Relaxed structures: Pm-3m YPt3(100) on Fm-3m NaBr(100)

1 cell of YPt3(100) on 1 of NaBr(100), with [001] along [011]; the film is strained by +1.9% and +1.9% in the plane and −1.9% along its normal. The learned potential PET-MAD placed the film on the substrate, for up to three pairs of terminations. DFT then relaxed up to 6 Å on each side of the interface, with the rest of the substrate held and the rest of the film rigid, and the same atoms of each slab alone.

The interface (7 Br, 7 Na, 9 Pt and 3 Y atoms), relaxed in r2SCAN+rVV10:
26
Lattice="4.165 0 0 0 4.165 0 0 0 44.8" pbc="T T F"
Br 2.084 2.077 7.054
Na 0.003 4.162 7.183
Na 2.091 2.085 10.044
Br 0 4.162 10.082
Na 0 0 13.014
Br 2.083 2.083 13.014
Br 0 0 15.96
Na 2.083 2.083 15.96
Na 0 0 18.905
Br 2.083 2.083 18.905
Na 2.072 2.087 21.818
Br 4.155 0.005 21.901
Br 2.067 2.091 24.754
Na 4.149 0.009 25.005
Y 2.063 2.095 27.688
Pt 4.145 0.012 28.033
Pt 2.062 0.013 29.809
Pt 4.144 2.095 29.809
Pt 4.144 0.013 31.812
Y 2.062 2.096 31.821
Pt 2.06 0.015 33.806
Pt 4.144 2.093 33.806
Pt 4.143 0.014 35.8
Y 2.063 2.097 35.823
Pt 2.059 0.016 37.721
Pt 4.145 2.094 37.721

The strained slab of Pm-3m YPt3(100) alone (9 Pt and 3 Y atoms), relaxed in r2SCAN+rVV10:
12
Lattice="4.165 0 0 0 4.165 0 0 0 24" pbc="T T F"
Y 2.05 2.101 7.057
Pt 4.133 0.019 7.287
Pt 2.05 0.019 9.106
Pt 4.133 2.101 9.106
Pt 4.133 0.018 11.102
Y 2.051 2.101 11.122
Pt 2.05 0.02 13.106
Pt 4.133 2.099 13.105
Pt 4.133 0.019 15.099
Y 2.053 2.102 15.122
Pt 2.049 0.021 17.02
Pt 4.135 2.1 17.02

The interface (7 Br, 7 Na, 9 Pt and 3 Y atoms), relaxed in r2SCAN+rVV10:
26
Lattice="4.165 0 0 0 4.165 0 0 0 44.8" pbc="T T F"
Br 2.084 2.077 7.178
Na 0.003 4.162 7.308
Na 2.091 2.085 10.169
Br 0 4.162 10.206
Na 0 0 13.139
Br 2.083 2.083 13.139
Br 0 0 16.084
Na 2.083 2.083 16.084
Na 0 0 19.029
Br 2.083 2.083 19.029
Na 2.089 2.068 21.97
Br 0.007 4.151 21.982
Br 2.152 2.058 24.938
Na 0.14 4.161 24.922
Pt 1.232 1.796 27.529
Pt 3.375 3.871 27.636
Pt 3.476 1.771 29.51
Y 1.349 3.862 29.472
Pt 1.381 1.775 31.475
Pt 3.447 3.854 31.477
Pt 3.449 1.775 33.452
Y 1.365 3.856 33.472
Pt 1.367 1.775 35.496
Pt 3.447 3.858 35.498
Pt 3.447 1.774 37.328
Y 1.364 3.858 37.611

The strained slab of Pm-3m YPt3(100) alone (9 Pt and 3 Y atoms), relaxed in r2SCAN+rVV10:
12
Lattice="4.165 0 0 0 4.165 0 0 0 24" pbc="T T F"
Pt 1.363 1.75 7.012
Pt 3.446 3.832 7.012
Pt 3.446 1.75 8.915
Y 1.363 3.832 8.86
Pt 1.363 1.75 10.883
Pt 3.446 3.832 10.883
Pt 3.447 1.75 12.863
Y 1.363 3.832 12.882
Pt 1.365 1.75 14.907
Pt 3.445 3.833 14.908
Pt 3.445 1.75 16.738
Y 1.362 3.833 17.021
